Relaxed crystal structures

Ca2Pt2Sb (Immm), relaxed in r2SCAN:
{"group": "Immm", "cell": {"a": 4.54, "b": 5.687, "c": 8.682}, "sites": [["Ca", "4i", 0, 0, 0.3019], ["Pt", "4g", 0, 0.266, 0], ["Sb", "2b", 0, 0.5, 0.5]]}

Y4Pt3Zn (Pmm2), relaxed in r2SCAN:
{"group": "Pmm2", "cell": {"a": 3.796, "b": 4.451, "c": 10.613}, "sites": [["Y", "1a", 0, 0, 0], ["Y", "1b", 0, 0.5, 0.2865], ["Y", "1c", 0.5, 0, 0.5027], ["Y", "1d", 0.5, 0.5, 0.7721], ["Pt", "1a", 0, 0, 0.7283], ["Pt", "1b", 0, 0.5, 0.5532], ["Pt", "1c", 0.5, 0, 0.2147], ["Zn", "1d", 0.5, 0.5, 0.0662]]}
